Relaxed structures: Fm-3m ZrC(100) on I41md NbP(001)

5 cells of ZrC(100) on 5 of NbP(001), with [03-1] along [2-10]; the film is strained by +0.2% and +0.2% in the plane and +0.1% along its normal. The learned potential PET-MAD placed the film on the substrate, for up to three pairs of terminations. DFT then relaxed up to 6 Å on each side of the interface, with the rest of the substrate held and the rest of the film rigid, and the same atoms of each slab alone.

The interface (25 C, 25 Nb, 25 P and 25 Zr atoms), relaxed in r2SCAN+rVV10:
100
Lattice="3.3343 6.6686 0 -6.6686 3.3343 0 0 0 38.4" pbc="T T F"
P -1.667 1.659 7.234
P -5.001 4.993 7.234
P -1.666 4.993 7.234
P 1.668 4.993 7.234
P -1.666 8.327 7.234
Nb -3.331 3.326 8.117
Nb 0.003 3.326 8.117
Nb -3.331 6.66 8.117
Nb 0.003 6.66 8.117
Nb -3.331 9.994 8.117
P 0.002 1.66 10.054
P -3.333 4.994 10.054
P 0.002 4.994 10.054
P -3.333 8.328 10.054
P 0.002 8.328 10.054
Nb -5 3.328 11.02
Nb -1.666 3.328 11.02
Nb -5 6.662 11.02
Nb -1.666 6.662 11.02
Nb 1.668 6.662 11.02
P 0 0 12.91
P -3.334 3.334 12.91
P 0 3.334 12.91
P -3.334 6.669 12.91
P 0 6.669 12.91
Nb -1.667 1.667 13.853
Nb -5.002 5.002 13.853
Nb -1.667 5.002 13.853
Nb 1.667 5.002 13.853
Nb -1.667 8.336 13.853
P -1.67 6.673 15.746
P 1.669 6.666 15.746
P -4.992 3.331 15.753
P -1.669 3.336 15.754
P 1.656 3.34 15.752
Nb 0.005 1.662 16.701
Nb -3.343 5.01 16.7
Nb -0.009 5.015 16.707
Nb -3.335 8.337 16.691
Nb 0.009 8.325 16.707
P -1.604 1.59 18.61
P -5.01 5.009 18.631
P 1.722 5.038 18.615
P -1.735 5.08 18.602
P -1.718 8.313 18.616
Nb -3.224 3.206 19.45
Nb -0.107 3.484 19.453
Nb -0.011 6.664 19.535
Nb -6.59 3.393 19.605
Nb -3.411 6.615 19.589
C -1.703 3.307 21.564
C 0.883 5.298 21.72
C -6.364 3.913 21.798
C -3.698 6.029 21.799
C -0.958 7.966 21.757
Zr -2.032 1.03 21.906
Zr -1.369 5.584 21.901
Zr 0.669 2.927 22.003
Zr -4.059 3.67 22.009
Zr -3.372 8.303 22.013
Zr 0.281 0.624 24.246
C 0.631 2.973 24.194
C -4.033 3.636 24.195
Zr 0.95 5.315 24.23
C -1.364 5.629 24.183
Zr -3.682 5.983 24.245
C 1.3 7.644 24.183
Zr -1.017 7.959 24.226
C -3.368 8.306 24.211
Zr -1.698 3.305 24.264
C 0.301 0.636 26.561
Zr 0.634 2.97 26.561
C -1.7 3.304 26.561
Zr -4.034 3.637 26.561
C 0.967 5.304 26.561
Zr -1.367 5.638 26.561
C -3.701 5.971 26.561
Zr 1.301 7.638 26.561
C -1.033 7.972 26.561
Zr -3.367 8.305 26.561
Zr 0.299 0.637 28.88
C 0.632 2.969 28.917
Zr -1.702 3.304 28.88
C -4.036 3.636 28.917
Zr 0.966 5.305 28.88
C -1.369 5.636 28.917
Zr -3.702 5.972 28.88
C 1.299 7.637 28.917
Zr -1.035 7.973 28.88
C -3.369 8.304 28.917
C 0.301 0.633 31.244
Zr 0.631 2.969 31.169
C -1.7 3.301 31.244
Zr -4.037 3.636 31.169
C 0.968 5.301 31.244
Zr -1.37 5.637 31.169
C -3.7 5.968 31.244
Zr 1.298 7.637 31.169
C -1.033 7.969 31.244
Zr -3.37 8.304 31.169

The strained slab of Fm-3m ZrC(100) alone (25 C and 25 Zr atoms), relaxed in r2SCAN+rVV10:
50
Lattice="3.3343 6.6686 0 -6.6686 3.3343 0 0 0 22.4" pbc="T T F"
C 0.302 0.647 6.55
C -1.699 3.314 6.55
C 0.969 5.315 6.55
C -3.699 5.982 6.55
C -1.032 7.982 6.55
Zr 0.636 2.981 6.581
Zr -4.032 3.648 6.581
Zr -1.365 5.648 6.581
Zr 1.302 7.649 6.581
Zr -3.366 8.316 6.581
C 0.636 2.981 8.837
C -4.032 3.648 8.837
C -1.365 5.648 8.837
C 1.302 7.649 8.837
C -3.366 8.316 8.837
Zr 0.302 0.647 8.859
Zr -1.698 3.314 8.859
Zr 0.969 5.315 8.859
Zr -3.699 5.982 8.859
Zr -1.032 7.982 8.859
C 0.302 0.647 11.201
Zr 0.635 2.981 11.201
C -1.699 3.314 11.201
Zr -4.033 3.648 11.201
C 0.969 5.315 11.201
Zr -1.365 5.648 11.201
C -3.699 5.982 11.201
Zr 1.302 7.649 11.201
C -1.032 7.982 11.201
Zr -3.366 8.316 11.201
Zr 0.3 0.648 13.52
Zr -1.7 3.315 13.52
Zr 0.967 5.316 13.52
Zr -3.701 5.983 13.52
Zr -1.034 7.983 13.52
C 0.633 2.98 13.556
C -4.035 3.647 13.556
C -1.367 5.647 13.556
C 1.3 7.648 13.556
C -3.368 8.315 13.556
Zr 0.632 2.98 15.809
Zr -4.036 3.647 15.809
Zr -1.368 5.647 15.809
Zr 1.299 7.648 15.809
Zr -3.369 8.315 15.809
C 0.302 0.644 15.883
C -1.698 3.312 15.883
C 0.969 5.312 15.883
C -3.699 5.979 15.883
C -1.031 7.979 15.883
